Relaxed crystal structures

Mo6GeSi (Pm-3), relaxed in r2SCAN:
{"group": "Pm-3", "cell": {"a": 4.909}, "sites": [["Si", "1a", 0, 0, 0], ["Ge", "1b", 0.5, 0.5, 0.5], ["Mo", "6f", 0.2477, 0, 0.5]]}
